Relaxed surfaces of Nd2MgGe2 (P4/mbm)

Miller indices refer to the conventional cell with roughly a = 7.5 Å, c = 4.4 Å. A slab's termination, or an adsorbate's site, needn't be the most stable one. Unless it was free, the lattice is the bulk crystal's, which may come from another functional.

A (001) slab (12 Ge, 6 Mg and 12 Nd atoms), relaxed in r2SCAN with the first 10 atoms held:
30
Lattice="7.4666 0 0 0 7.4666 0 0 0 26.4998" pbc="T T F"
Nd 2.396 1.337 12.152
Nd 6.13 2.396 12.152
Nd 1.337 5.07 12.152
Nd 5.07 6.13 12.152
Mg 0 0 14.348
Ge 4.628 0.895 14.348
Ge 0.895 2.839 14.348
Mg 3.733 3.733 14.348
Ge 6.572 4.628 14.348
Ge 2.839 6.572 14.348
Nd 2.387 1.346 7.878
Nd 6.12 2.387 7.878
Nd 1.346 5.08 7.878
Nd 5.08 6.12 7.878
Ge 4.629 0.896 9.95
Ge 0.896 2.838 9.95
Ge 6.571 4.629 9.95
Ge 2.838 6.571 9.95
Mg 0 0 9.966
Mg 3.733 3.733 9.966
Nd 2.356 1.377 16.535
Nd 6.09 2.356 16.535
Nd 1.377 5.11 16.535
Nd 5.11 6.09 16.535
Mg 0 0 18.608
Ge 4.573 0.84 18.647
Ge 0.84 2.893 18.647
Mg 3.733 3.733 18.608
Ge 6.627 4.573 18.647
Ge 2.893 6.627 18.647

A (211) slab (32 Ge, 16 Mg and 32 Nd atoms), relaxed in r2SCAN:
80
Lattice="11.4364 0 0 5.0599 16.109 0 0 0 26.1526" pbc="T T F"
Mg 0.888 1.529 8.231
Ge 5.199 4.767 8.666
Nd 7.531 6.743 8.723
Ge 13.382 12.775 8.707
Ge 12.71 6.768 8.823
Nd 15.756 14.599 8.767
Ge 9.55 14.817 8.836
Nd 4.213 1.858 8.987
Nd 12.341 9.897 9.009
Nd 7.632 12.405 9.228
Ge 9.764 1.424 9.335
Nd 10.777 4.442 9.27
Mg 4.168 11.175 9.342
Ge 7.168 15.435 9.335
Mg 7.412 3.214 9.35
Ge 10.365 7.416 9.419
Ge 6.523 9.523 9.398
Nd 4.036 7.553 9.513
Nd 12.31 15.594 9.55
Mg 2.627 4.609 10.267
Mg 10.848 12.669 10.352
Nd 9.218 9.609 11.207
Nd 1.009 1.568 11.322
Ge 14.9 15.885 11.349
Ge 6.165 1.711 11.404
Ge 6.61 7.843 11.361
Ge 14.383 9.75 11.405
Nd 5.802 4.897 11.679
Mg 9.105 6.156 11.743
Nd 14.044 12.937 11.706
Mg 5.936 14.194 11.786
Nd 12.389 7.369 11.856
Nd 9.203 15.44 11.852
Ge 3.81 2.457 12.025
Ge 12.018 10.488 12.028
Ge 11.53 4.455 12.124
Ge 8.361 12.513 12.121
Nd 5.758 10.73 12.249
Nd 8.96 2.65 12.263
Mg 4.214 7.653 13.06
Mg 12.468 15.713 13.093
Nd 2.662 4.608 13.889
Nd 10.923 12.636 13.903
Ge 11.528 2.803 14.029
Ge 8.321 10.853 14.032
Ge 7.812 4.801 14.127
Ge 4.663 12.879 14.125
Nd 7.479 7.927 14.3
Nd 15.728 15.998 14.297
Mg 2.516 1.102 14.409
Mg 10.745 9.173 14.366
Nd 14.074 10.43 14.447
Nd 5.82 2.361 14.474
Ge 5.456 5.547 14.749
Ge 13.735 13.617 14.747
Nd 10.613 5.69 14.831
Ge 13.217 7.482 14.803
Ge 10.071 15.524 14.791
Nd 7.463 13.758 14.946
Mg 5.834 10.697 15.801
Mg 8.994 2.649 15.886
Nd 4.371 7.773 16.602
Nd 12.645 15.814 16.639
Ge 6.316 15.951 16.734
Mg 4.209 4.044 16.803
Ge 1.858 5.834 16.817
Ge 9.514 7.932 16.818
Mg 12.513 12.191 16.811
Ge 10.158 13.844 16.754
Nd 12.281 2.816 16.883
Nd 9.05 10.962 16.925
Nd 4.34 13.47 17.144
Nd 7.408 5.399 17.165
Ge 10.348 0.49 17.329
Ge 7.131 8.55 17.316
Nd 4.091 0.515 17.43
Nd 12.361 8.768 17.386
Ge 14.735 10.591 17.446
Ge 6.423 2.491 17.487
Mg 10.733 5.729 17.922

A (201) slab (16 Ge, 8 Mg and 16 Nd atoms), relaxed in r2SCAN:
40
Lattice="7.4666 0 0 0 11.5285 0 0 0 25.4169" pbc="T T F"
Ge 6.457 3.231 7.828
Ge 4.743 8.995 7.828
Nd 6.093 0.136 8.059
Nd 5.107 5.9 8.059
Mg 3.791 2.656 8.661
Mg 7.409 8.42 8.661
Nd 1.272 5.113 8.878
Nd 2.461 10.877 8.878
Ge 0.923 1.988 8.994
Ge 2.81 7.752 8.994
Ge 4.64 0.778 10.589
Ge 6.56 6.543 10.589
Nd 6.161 3.418 10.94
Nd 5.039 9.182 10.94
Mg 0.037 0.195 11.259
Mg 3.696 5.96 11.259
Nd 2.374 2.712 11.701
Nd 1.36 8.476 11.701
Ge 0.884 5.361 11.955
Ge 2.849 11.125 11.955
Ge 4.617 4.117 13.462
Ge 6.583 9.881 13.462
Nd 5.093 1.002 13.716
Nd 6.107 6.766 13.716
Mg 7.429 3.518 14.158
Mg 3.771 9.282 14.158
Nd 1.305 0.296 14.477
Nd 2.428 6.06 14.477
Ge 2.827 2.935 14.827
Ge 0.906 8.699 14.827
Ge 6.544 1.726 16.423
Ge 4.656 7.49 16.423
Nd 5.005 4.365 16.538
Nd 6.195 10.129 16.538
Mg 3.676 1.058 16.756
Mg 0.058 6.822 16.756
Nd 1.373 3.578 17.358
Nd 2.36 9.342 17.358
Ge 1.01 0.483 17.588
Ge 2.723 6.247 17.588

A (310) slab (20 Ge, 10 Mg and 20 Nd atoms), relaxed in r2SCAN:
50
Lattice="4.3919 0 0 0 23.6116 0 0 0 26.1941" pbc="T T F"
Ge 2.196 21.175 7.932
Nd 0 13.801 7.973
Nd 0 9.752 8.137
Ge 2.196 1.926 8.394
Nd 0 23.278 8.375
Ge 2.196 7.785 8.492
Mg 2.196 16.463 8.476
Mg 2.196 4.871 8.587
Nd 0 19.312 8.728
Ge 2.196 11.833 8.882
Ge 2.196 14.085 10.105
Nd 0 6.788 10.347
Nd 0 2.917 10.371
Ge 2.196 0.676 10.593
Mg 2.196 21.343 10.625
Ge 2.196 18.293 10.681
Mg 2.196 9.409 10.82
Nd 0 16.008 11.072
Nd 0 12.118 11.271
Ge 2.196 4.785 11.491
Nd 0 23.335 12.493
Ge 2.196 7.022 12.672
Nd 0 19.382 12.67
Ge 2.196 17.138 13.01
Mg 2.196 2.361 13.097
Mg 2.196 14.167 13.097
Ge 2.196 11.196 13.184
Nd 0 8.952 13.524
Ge 2.196 21.312 13.522
Nd 0 4.999 13.701
Ge 2.196 23.549 14.703
Nd 0 16.216 14.923
Nd 0 12.326 15.122
Mg 2.196 18.924 15.374
Ge 2.196 10.041 15.513
Ge 2.196 4.046 15.601
Mg 2.196 6.991 15.569
Nd 0 1.805 15.823
Nd 0 21.546 15.847
Ge 2.196 14.248 16.089
Ge 2.196 16.501 17.312
Nd 0 9.022 17.466
Mg 2.196 23.463 17.607
Mg 2.196 11.871 17.718
Ge 2.196 20.549 17.702
Ge 2.196 2.796 17.801
Nd 0 5.056 17.819
Nd 0 18.582 18.057
Nd 0 14.533 18.221
Ge 2.196 7.159 18.262

A (211) slab (16 Ge, 8 Mg and 16 Nd atoms), relaxed in r2SCAN with the first 18 atoms held:
40
Lattice="8.6626 0 0 4.2091 10.6336 0 0 0 25.2995" pbc="T T F"
Nd 7.588 1.495 11.271
Ge 9.312 6.342 11.429
Ge 3.867 9.055 11.374
Nd 6.275 7.195 11.648
Mg 2.105 0.074 11.747
Nd 2.144 3.587 11.846
Ge 4.551 1.727 12.121
Ge 7.769 4.44 12.066
Nd 9.493 9.286 12.223
Mg 3.096 6.738 13.076
Nd 5.362 4.191 13.929
Ge 6.094 1.116 14.032
Ge 7.085 9.037 14.087
Nd 4.048 9.89 14.307
Mg 8.54 2.769 14.405
Nd 8.579 6.282 14.504
Ge 5.542 7.135 14.724
Ge 2.325 4.422 14.779
Mg 7.552 1.375 8.17
Ge 6.147 6.511 8.667
Nd 5.298 9.366 8.722
Ge 2.834 3.69 8.82
Nd 8.486 4.565 8.999
Nd 4.316 1.021 9.26
Ge 1.376 1.701 9.309
Mg 8.454 8.018 9.309
Ge 10.944 9.588 9.341
Nd 3.13 6.535 9.554
Mg 5.346 4.116 10.311
Nd 3.056 1.351 14.938
Mg 9.548 9.339 15.796
Nd 3.075 6.924 16.623
Ge 0.58 1.109 16.731
Ge 3.946 3.89 16.743
Mg 6.408 5.454 16.837
Nd 6.266 1.81 16.912
Nd 6.413 8.958 17.125
Ge 11.999 9.79 17.313
Nd 9.646 3.98 17.44
Ge 8.709 6.907 17.485

A (311) slab (20 Ge, 10 Mg and 20 Nd atoms), relaxed in r2SCAN:
50
Lattice="8.6626 0 0 1.9824 13.5915 0 0 0 25.3282" pbc="T T F"
Nd 2.95 12.948 7.875
Nd 4.354 1.45 8.044
Ge 1.577 2.216 8.104
Ge 3.946 10.092 8.389
Ge 8.65 13.142 8.542
Mg 5.332 4.805 8.803
Mg 6.233 11.616 8.791
Ge 9.214 7.262 9.058
Nd 6.231 8.144 9.083
Nd 9.608 10.16 9.226
Nd 7.627 2.393 9.769
Nd 2.044 4.617 9.857
Ge 7.764 5.46 10.016
Mg 3.114 7.881 10.411
Mg 2.081 1.134 10.611
Ge 4.537 2.799 10.645
Ge 10.23 12.972 10.564
Ge 7.132 10.358 11.122
Nd 4.023 11.221 11.221
Nd 7.278 13.445 11.424
Nd 5.36 5.583 11.96
Nd 8.61 7.745 12.063
Ge 5.582 8.601 12.106
Ge 6.101 2.606 12.649
Mg 8.54 4.275 12.664
Ge 2.317 5.945 12.68
Mg 9.532 11.071 12.664
Ge 4.819 13.541 13.222
Nd 8.471 0.806 13.265
Nd 3.059 2.968 13.368
Nd 3.123 8.698 13.905
Nd 6.378 10.921 14.107
Ge 3.269 11.784 14.206
Ge 3.881 5.752 14.684
Mg 6.337 7.417 14.717
Ge 8.833 9.171 14.764
Mg 5.304 0.67 14.917
Ge 0.654 3.091 15.313
Nd 6.374 3.934 15.472
Nd 9.454 6.158 15.559
Nd 9.455 11.983 16.102
Nd 2.188 0.407 16.245
Ge 7.867 1.289 16.271
Mg 3.086 3.746 16.525
Mg 4.168 10.527 16.537
Ge 1.75 9 16.786
Ge 6.455 12.051 16.939
Ge 6.842 6.335 17.225
Nd 4.064 7.101 17.284
Nd 7.451 9.194 17.454

A (100) slab (8 Ge, 4 Mg and 8 Nd atoms), relaxed in r2SCAN with the first 7 atoms held:
20
Lattice="4.3919 0 0 0 7.4666 0 0 0 29.5586" pbc="T T F"
Ge 2.196 6.572 12.388
Nd 0 1.337 12.83
Nd 0 5.07 13.89
Ge 2.196 2.839 14.332
Mg 2.196 0 15.227
Ge 2.196 4.628 16.121
Nd 0 2.396 16.564
Mg 2.196 7.018 7.893
Ge 2.196 4.422 8.778
Nd 0 2.418 9.012
Nd 0 6.062 10.142
Ge 2.196 0.921 10.613
Mg 2.196 3.716 11.478
Nd 0 6.166 17.62
Ge 2.196 0.9 18.076
Mg 2.196 3.75 18.947
Ge 2.196 6.55 19.878
Nd 0 1.368 20.38
Nd 0 5.011 21.355
Ge 2.196 3.064 21.596

A (210) slab (32 Ge, 16 Mg and 32 Nd atoms), relaxed in r2SCAN:
80
Lattice="4.3919 0 0 0 33.3918 0 0 0 28.8767" pbc="T T F"
Mg 2.196 31.564 7.875
Ge 2.196 12.05 8.298
Ge 2.196 28.816 8.261
Ge 2.196 7.781 8.426
Ge 2.196 24.541 8.402
Nd 0 9.886 8.583
Nd 0 26.661 8.562
Nd 0 0.633 9.331
Nd 0 17.43 9.359
Nd 0 6.114 9.523
Nd 0 22.854 9.482
Mg 2.196 3.355 9.594
Mg 2.196 20.086 9.591
Nd 0 13.487 9.892
Nd 0 30.167 9.99
Ge 2.196 15.603 10.505
Ge 2.196 11.267 10.637
Ge 2.196 28.003 10.648
Ge 2.196 32.251 10.707
Mg 2.196 8.385 11.092
Mg 2.196 25.111 11.066
Ge 2.196 1.227 11.495
Ge 2.196 17.942 11.477
Ge 2.196 22.161 11.546
Ge 2.196 5.452 11.589
Nd 0 3.238 12.228
Nd 0 19.95 12.21
Nd 0 10.636 12.648
Nd 0 27.336 12.643
Mg 2.196 13.361 12.69
Nd 0 16.097 12.829
Mg 2.196 30.048 12.762
Nd 0 32.781 12.897
Nd 0 6.781 13.414
Nd 0 23.494 13.378
Ge 2.196 4.592 14.025
Ge 2.196 8.81 14.037
Ge 2.196 21.308 13.976
Ge 2.196 25.514 14.013
Mg 2.196 18.36 14.42
Mg 2.196 1.675 14.457
Ge 2.196 11.226 14.84
Ge 2.196 15.443 14.852
Ge 2.196 27.912 14.864
Ge 2.196 32.119 14.901
Nd 0 13.254 15.463
Nd 0 29.933 15.498
Nd 0 3.938 16.047
Nd 0 20.646 15.98
Mg 2.196 23.379 16.115
Mg 2.196 6.675 16.186
Nd 0 9.399 16.228
Nd 0 26.091 16.234
Nd 0 16.797 16.649
Nd 0 0.085 16.667
Ge 2.196 14.583 17.288
Ge 2.196 31.266 17.33
Ge 2.196 2.094 17.399
Ge 2.196 18.808 17.382
Mg 2.196 11.65 17.784
Mg 2.196 28.316 17.811
Ge 2.196 8.768 18.24
Ge 2.196 21.176 18.17
Ge 2.196 25.424 18.229
Ge 2.196 4.432 18.372
Nd 0 23.26 18.886
Nd 0 6.549 18.985
Mg 2.196 16.68 19.283
Mg 2.196 33.341 19.286
Nd 0 13.921 19.354
Nd 0 30.573 19.395
Nd 0 2.605 19.518
Nd 0 19.402 19.546
Nd 0 10.149 20.294
Nd 0 26.766 20.314
Ge 2.196 12.254 20.451
Ge 2.196 28.886 20.475
Ge 2.196 7.985 20.579
Ge 2.196 24.611 20.616
Mg 2.196 21.863 21.001

A (110) slab (12 Ge, 6 Mg and 12 Nd atoms), relaxed in r2SCAN:
30
Lattice="4.3919 0 0 0 10.5594 0 0 0 31.3591" pbc="T T F"
Mg 2.196 0.168 7.963
Nd 0 8.002 8.559
Ge 2.196 2.631 9.176
Ge 2.196 6.66 10.248
Nd 0 4.458 10.27
Nd 0 0.788 10.396
Ge 2.196 9.166 10.417
Ge 2.196 2.617 11.707
Nd 0 7.889 12.283
Mg 2.196 5.231 12.987
Mg 2.196 0.001 13.053
Nd 0 2.628 13.798
Ge 2.196 7.891 14.401
Ge 2.196 1.34 15.68
Ge 2.196 3.887 15.68
Nd 0 6.005 15.68
Nd 0 9.779 15.68
Ge 2.196 7.891 16.958
Nd 0 2.628 17.561
Mg 2.196 0.001 18.306
Mg 2.196 5.231 18.372
Nd 0 7.889 19.076
Ge 2.196 2.617 19.652
Ge 2.196 9.166 20.942
Nd 0 0.788 20.963
Nd 0 4.458 21.089
Ge 2.196 6.66 21.111
Ge 2.196 2.631 22.183
Nd 0 8.002 22.8
Mg 2.196 0.168 23.396

A (210) slab (16 Ge, 8 Mg and 16 Nd atoms), relaxed in r2SCAN with the first 15 atoms held:
40
Lattice="4.3919 0 0 0 16.6959 0 0 0 28.4766" pbc="T T F"
Nd 0 3.215 12.171
Nd 0 10.615 12.645
Mg 2.196 13.357 12.769
Nd 0 16.098 12.893
Nd 0 6.803 13.367
Ge 2.196 4.609 13.969
Ge 2.196 8.817 14.038
Mg 2.196 1.67 14.438
Ge 2.196 11.218 14.838
Ge 2.196 15.426 14.908
Nd 0 13.233 15.51
Nd 0 3.937 15.984
Mg 2.196 6.678 16.108
Nd 0 9.42 16.232
Nd 0 0.124 16.706
Mg 2.196 14.842 7.872
Ge 2.196 12.098 8.266
Ge 2.196 7.828 8.39
Nd 0 9.946 8.561
Nd 0 0.607 9.309
Nd 0 6.15 9.478
Mg 2.196 3.351 9.555
Nd 0 13.453 9.994
Ge 2.196 11.296 10.656
Ge 2.196 15.537 10.702
Mg 2.196 8.402 11.054
Ge 2.196 1.213 11.47
Ge 2.196 5.449 11.542
Ge 2.196 14.589 17.342
Ge 2.196 2.124 17.381
Mg 2.196 11.653 17.814
Ge 2.196 8.774 18.235
Ge 2.196 4.468 18.31
Nd 0 6.56 18.944
Mg 2.196 16.691 19.308
Nd 0 13.925 19.404
Nd 0 2.66 19.493
Nd 0 10.137 20.304
Ge 2.196 12.24 20.485
Ge 2.196 7.972 20.566

A (100) slab (16 Ge, 8 Mg and 16 Nd atoms), relaxed in r2SCAN:
40
Lattice="4.3919 0 0 0 14.9333 0 0 0 30.4533" pbc="T T F"
Mg 2.196 14.528 7.945
Ge 2.196 4.352 8.827
Ge 2.196 11.928 8.826
Nd 0 2.38 9.053
Nd 0 9.967 9.072
Nd 0 6.07 10.021
Nd 0 13.557 10.19
Ge 2.196 8.383 10.532
Ge 2.196 0.919 10.657
Mg 2.196 3.717 11.485
Mg 2.196 11.188 11.513
Ge 2.196 6.572 12.339
Ge 2.196 14.036 12.44
Nd 0 8.773 12.795
Nd 0 1.31 12.854
Nd 0 5.079 13.886
Nd 0 12.548 13.921
Ge 2.196 2.846 14.327
Ge 2.196 10.312 14.31
Mg 2.196 7.475 15.201
Mg 2.196 14.925 15.253
Ge 2.196 4.621 16.126
Ge 2.196 12.088 16.143
Nd 0 9.852 16.532
Nd 0 2.387 16.567
Nd 0 6.157 17.599
Nd 0 13.627 17.658
Ge 2.196 8.364 18.013
Ge 2.196 0.894 18.114
Mg 2.196 11.212 18.94
Mg 2.196 3.75 18.969
Ge 2.196 6.547 19.796
Ge 2.196 14.017 19.921
Nd 0 8.843 20.263
Nd 0 1.397 20.432
Nd 0 5.087 21.4
Nd 0 12.433 21.381
Ge 2.196 3.115 21.626
Ge 2.196 10.472 21.628
Mg 2.196 7.871 22.509

A (102) slab (20 Ge, 10 Mg and 20 Nd atoms), relaxed in r2SCAN with the first 20 atoms held:
50
Lattice="7.4666 0 0 0 15.5657 0 0 0 26.9823" pbc="T T F"
Ge 2.839 1 11.425
Nd 5.07 8.359 11.55
Nd 1.337 7.343 11.849
Ge 6.572 14.701 11.973
Mg 3.733 13.843 12.226
Ge 0.895 12.985 12.478
Nd 6.13 4.777 12.603
Nd 2.396 3.761 12.902
Ge 4.628 11.12 13.027
Mg 0 10.261 13.279
Ge 2.839 9.403 13.532
Nd 5.07 1.196 13.657
Nd 1.337 0.179 13.955
Ge 6.572 7.538 14.08
Mg 3.733 6.68 14.333
Ge 0.895 5.821 14.585
Nd 6.13 13.18 14.71
Nd 2.396 12.164 15.009
Ge 4.628 3.956 15.134
Mg 0 3.098 15.386
Ge 6.56 13.598 7.974
Mg 3.822 12.414 8.204
Ge 0.844 11.931 8.328
Ge 4.574 9.825 8.93
Mg 7.452 9.028 9.162
Ge 2.855 8.21 9.407
Nd 5.082 0.005 9.559
Nd 1.3 14.543 9.822
Ge 6.606 6.262 9.955
Mg 3.731 5.475 10.224
Ge 0.864 4.649 10.486
Nd 6.109 11.865 10.514
Nd 2.329 10.943 10.766
Ge 4.658 2.688 10.883
Mg 0.021 2.016 11.284
Ge 2.856 2.22 15.66
Nd 5.009 9.603 15.769
Nd 1.426 8.6 15.996
Ge 6.597 0.399 16.179
Mg 3.746 15.063 16.394
Nd 6.111 5.988 16.701
Ge 0.903 14.227 16.694
Nd 2.389 4.936 16.987
Ge 4.648 12.346 17.272
Mg 0.021 11.539 17.388
Ge 2.745 10.689 17.736
Nd 5.097 2.386 17.777
Nd 1.357 1.374 18.075
Nd 6.106 14.395 18.729
Nd 2.395 13.27 19.061
